Relaxed structures: amorphous Si79B21 oxynitride with 29% N

A learned potential made each cell by melting and quenching, and DFT then relaxed it at 0 K.

A cell of the glass, with its volume free (B8N18O45Si30), relaxed in r2SCAN+rVV10:
101
Lattice="10.8976 0 0 0 10.8976 0 0 0 10.8976" pbc="T T T"
Si 2.741 4.927 0.33
B 3.282 7.821 0.261
N 7.949 7.773 0.267
O 9.391 10.281 0.479
Si 1.807 0.963 0.695
O 1.253 10.258 0.739
N 2.809 6.588 0.799
O 0.309 1.632 0.905
O 3.889 8.798 1.037
O 10.316 6.548 1.176
O 5.648 3.343 1.346
Si 10.073 0.55 1.398
B 7.896 8.62 1.467
O 6.984 9.614 1.648
O 8.855 1.501 1.782
N 2.904 0.76 1.99
O 2.752 4.63 1.97
B 0.978 9.929 2.118
Si 3.442 9.919 2.116
B 2.728 6.018 2.156
O 8.813 8.316 2.426
Si 9.734 6.987 2.625
B 5.364 3.618 2.67
N 10.739 10.553 2.722
N 1.983 9.165 2.763
N 4.806 10.536 2.94
Si 6.461 10.347 3.022
Si 3.989 1.152 3.327
Si 8.435 1.726 3.317
N 5.937 4.815 3.318
O 7.032 0.934 3.403
O 4.646 2.644 3.353
O 8.262 3.314 3.434
O 2.547 6.595 3.355
N 8.822 5.921 3.611
Si 1.614 7.864 3.786
Si 7.622 4.717 3.851
N 10.847 7.373 3.857
B 10.475 10.822 4.128
O 7.022 9.47 4.22
N 9.706 1.164 4.4
O 3.556 0.77 4.848
O 5.953 7.19 4.811
Si 5.621 5.584 4.895
Si 9.53 6.817 4.932
O 0.005 9.973 5.134
O 2.15 8.325 5.242
Si 6.957 8.348 5.334
N 7.102 4.905 5.513
O 8.479 7.853 5.563
Si 9.771 2.088 5.837
O 2.019 2.413 5.755
N 4.257 5.326 5.751
O 8.267 2.611 5.996
B 3.028 5.489 6.018
O 10.674 3.452 6.061
Si 1.175 9.323 6.096
O 10.109 6.056 6.191
Si 2.875 1.078 6.309
N 1.706 5.367 6.352
Si 1.331 3.621 6.541
Si 7.459 3.798 6.713
O 6.526 9.069 6.696
O 1.925 10.621 6.653
O 10.07 1.213 7.144
Si 0.51 6.439 7.06
O 0.644 8.085 7.136
B 5.733 9.941 7.367
O 6.258 3.011 7.459
N 3.724 1.437 7.643
O 6.234 0.256 7.74
O 4.508 9.432 7.772
N 8.34 4.552 8.014
O 1.72 3.437 8.092
Si 6.395 1.709 8.449
O 0.088 5.668 8.453
Si 9.612 1.51 8.673
Si 9.845 4.556 8.811
O 8.012 1.664 8.923
O 7.03 6.899 8.853
O 8.205 9.388 9.095
O 10.308 0.136 9.246
Si 7.506 5.407 9.217
Si 3.728 1.32 9.257
N 10.383 2.987 9.277
Si 4.275 9.302 9.367
Si 1.235 3.054 9.579
Si 7.161 8.296 9.722
N 5.307 2.046 9.766
O 3.299 8.058 9.793
Si 9.6 9.73 9.875
O 9.054 5.619 10.034
O 10.315 8.221 9.965
O 5.753 8.957 9.955
O 3.772 10.705 9.953
O 6.55 4.531 10.117
N 2.275 1.816 10.17
O 4.004 4.332 10.441
O 1.389 4.377 10.539
Si 5.389 3.495 10.66
Si 9.491 7.084 10.795
